Relaxed surfaces of V4C (I41/amd)

Miller indices refer to the conventional cell with roughly a = 6.6 Å, c = 5.5 Å. A slab's termination, or an adsorbate's site, needn't be the most stable one. Unless it was free, the lattice is the bulk crystal's, which may come from another functional.

A (101) slab with V16 beyond the crystal's formula (2 C and 24 V atoms), relaxed in r2SCAN:
26
Lattice="5.3867 0 0 -1.3955 5.2028 0 0 0 25.8279" pbc="T T F"
V 1.03 1.276 7.983
V 3.686 1.3 7.998
V 0.299 3.907 7.998
V 2.94 3.943 8.015
V -0.001 0.006 9.811
V 1.99 2.601 9.811
V 4.684 2.605 9.762
V 2.693 0.001 9.929
V 1.138 1.193 11.734
V 2.899 3.975 11.723
V 3.859 1.579 11.936
V 0.075 3.668 11.936
C 1.406 5.12 12.465
C 0.184 1.925 13.362
V 4.513 0.263 13.892
V 1.516 3.377 13.892
V 1.848 0.648 14.094
V 4.078 3.07 14.105
V 0.294 1.841 15.899
V 2.987 1.835 16.017
V -0.399 4.444 16.017
V 2.293 4.439 16.066
V 4.687 0.541 17.83
V 1.956 0.566 17.844
V 1.292 3.137 17.83
V 4.038 3.101 17.813

A (101) slab with V8 beyond the crystal's formula (4 C and 24 V atoms), relaxed in r2SCAN:
28
Lattice="5.3867 0 0 -1.3955 5.2028 0 0 0 25.3968" pbc="T T F"
V -0.001 0.095 7.539
V 1.903 2.577 7.539
V 4.678 2.61 7.568
V 1.344 5.167 7.845
V 2.898 3.975 9.33
V 1.128 1.201 9.406
V 3.857 1.602 9.605
V 0.052 3.663 9.605
C 1.436 5.096 10.137
C 0.159 1.944 11.084
V 4.571 0.219 11.529
V 1.573 3.333 11.529
V 1.86 0.639 11.715
V 4.104 3.05 12.024
V 0.277 1.853 13.373
V 2.521 4.264 13.682
V 2.809 1.571 13.867
V -0.189 4.684 13.867
C 4.222 2.959 14.313
C 1.55 5.01 15.26
V 4.33 1.24 15.791
V 0.524 3.301 15.791
V 3.254 3.702 15.991
V 1.484 0.928 16.067
V 1.642 4.939 17.552
V -0.296 2.293 17.828
V 2.478 2.326 17.858
V -1.004 4.808 17.858

A (101) slab with V8 beyond the crystal's formula (10 C and 48 V atoms), relaxed in r2SCAN:
58
Lattice="5.3867 0 0 -2.5957 10.4056 0 0 0 26.1278" pbc="T T F"
C 1.835 3.471 7.485
V 2.975 1.934 7.82
V 0.645 4.969 7.811
V 0.231 2.198 7.888
V -1.097 7.331 7.892
V 1.5 7.401 7.919
V 2.169 10.021 7.888
V 3.37 4.649 8.18
V -0.568 9.885 8.234
V 1.863 3.499 9.655
V -2.097 8.705 9.706
V 3.707 0.689 9.804
V -0.384 5.987 9.789
V 2.29 6.326 9.941
V 0.96 1.14 10.003
V -0.664 3.2 9.968
V 0.742 8.405 9.98
C 3.326 4.626 10.469
C -0.636 9.829 10.519
C 4.644 1.486 11.458
C 0.632 6.688 11.453
V 3.216 2.873 11.876
V 1.611 4.96 11.879
V -0.771 8.078 11.918
V -2.359 10.168 11.916
V 2.939 0.171 12.096
V -1.075 5.375 12.064
V 0.683 2.605 12.38
V 2.084 7.78 12.391
V 4.508 1.378 13.748
V 0.512 6.608 13.737
V 2.253 3.812 14.032
V -1.716 9.013 14.064
V -0.432 4.22 14.212
V 3.367 6.31 14.21
V 0.985 9.429 14.249
V 1.975 1.109 14.252
C 0.547 2.497 14.67
C 1.964 7.701 14.675
C 3.232 4.559 15.609
C -0.73 9.762 15.658
V 4.231 2.842 16.125
V 1.854 5.983 16.148
V 0.469 0.782 16.16
V 0.305 8.062 16.187
V 1.485 3.293 16.324
V 2.98 8.401 16.339
V -0.694 5.683 16.422
V 3.329 0.484 16.472
V 3.163 4.503 17.894
V -0.774 9.739 17.947
V -0.427 1.785 18.239
V 0.427 4.367 18.24
V 1.096 6.987 18.209
V -1.694 7.057 18.236
V 2.217 2.048 18.308
V 1.951 9.419 18.317
C 3.356 0.511 18.643

A (101) slab (6 C and 24 V atoms), relaxed in r2SCAN:
30
Lattice="5.3867 0 0 -1.3955 5.2028 0 0 0 25.8279" pbc="T T F"
V 1.511 0.907 7.409
V 3.693 3.365 7.59
V 3.891 0.693 7.975
V 0.939 3.867 7.975
C 0.057 2.022 8.225
C 2.774 4.07 9.232
V 0.231 0.253 9.542
V 1.811 2.313 9.542
V 4.465 2.773 9.803
V 2.694 0 10.134
V 2.899 3.974 11.478
V 1.094 1.227 11.807
V 3.791 1.651 12.039
V -0.012 3.715 12.039
C 1.448 5.087 12.388
C 0.142 1.957 13.44
V 4.582 0.191 13.789
V 1.603 3.329 13.789
V 1.893 0.614 14.021
V 4.078 3.07 14.35
V 0.292 1.842 15.694
V 2.513 4.271 16.025
V 2.755 1.588 16.286
V -0.22 4.732 16.286
C 4.203 2.974 16.596
C 1.534 5.022 17.603
V 4.482 1.148 17.852
V 0.652 3.178 17.852
V 3.284 3.679 18.238
V 1.475 0.935 18.419

A (101) slab (6 C and 24 V atoms), relaxed in r2SCAN:
30
Lattice="5.3867 0 0 -1.3955 5.2028 0 0 0 26.1278" pbc="T T F"
C 1.546 0.88 7.476
V 2.731 2.369 7.803
V -0.98 4.553 7.803
V 1.77 4.841 7.877
V 0.019 2.052 8.19
V 1.524 0.897 9.662
V 3.727 3.34 9.827
V 4.051 0.607 9.982
V 1.063 3.734 9.982
C 0.058 2.022 10.477
C 2.741 4.095 11.462
V 0.176 0.278 11.89
V 1.773 2.359 11.89
V 4.463 2.775 12.076
V 1.306 5.197 12.385
V 2.881 3.988 13.743
V 1.119 1.208 14.052
V 3.809 1.623 14.237
V 0.019 3.705 14.237
C 1.445 5.09 14.666
C 0.138 1.961 15.651
V 4.519 0.248 16.146
V 1.531 3.376 16.146
V 1.855 0.643 16.301
V 4.058 3.086 16.466
V 0.177 1.931 17.938
V 2.851 1.614 18.325
V 2.417 4.345 18.251
V -0.22 4.633 18.325
C 4.036 3.102 18.651

A (101) slab with V2 beyond the crystal's formula (12 C and 50 V atoms), relaxed in r2SCAN:
62
Lattice="5.3867 0 0 -2.5957 10.4056 0 0 0 28.531" pbc="T T F"
V 3.519 4.786 7.595
V 1.881 3.701 8.598
V -2.094 8.717 8.719
V 3.697 0.867 8.91
V -0.317 5.882 8.903
V 0.995 1.243 9.28
V -0.569 3.266 9.272
V 2.488 6.466 9.304
V 0.95 8.551 9.317
C -0.668 9.849 9.564
C 3.327 4.615 9.655
C 4.593 1.477 10.597
C 0.619 6.671 10.571
V 3.139 2.864 10.931
V 1.575 4.934 10.935
V -0.802 8.07 10.86
V -2.414 10.125 10.876
V 2.905 0.187 11.136
V -1.082 5.403 11.193
V 0.682 2.582 11.508
V 2.095 7.81 11.465
V 4.471 1.387 12.83
V 0.506 6.576 12.838
V -1.686 9.033 13.136
V 2.285 3.814 13.177
V 2.012 1.122 13.389
V -0.402 4.248 13.4
V 3.386 6.297 13.374
V 0.996 9.45 13.366
C 1.951 7.696 13.722
C 0.544 2.482 13.758
C 3.241 4.551 14.809
C -0.739 9.765 14.773
V 0.388 0.72 15.143
V 0.207 7.999 15.131
V 4.195 2.797 15.165
V 1.806 5.95 15.157
V 1.491 3.214 15.395
V 2.906 8.433 15.354
V 3.316 0.455 15.701
V -0.701 5.671 15.693
V -0.877 9.665 17.023
V 3.096 4.437 17.066
V 0.887 6.844 17.338
V 4.883 1.655 17.395
V -1.771 7.313 17.596
V 2.052 9.383 17.6
V 2.219 2.122 17.655
V 0.606 4.177 17.671
C 3.195 0.364 17.934
C -0.814 5.576 17.96
C 1.864 7.632 18.876
C 0.473 2.398 18.967
V 4.241 3.696 19.214
V 2.704 5.781 19.228
V 1.405 0.599 19.251
V 0.374 8.981 19.259
V 4.09 0.975 19.621
V 0.121 6.366 19.628
V 1.898 3.53 19.812
V -2.076 8.546 19.933
V 1.672 7.461 20.936
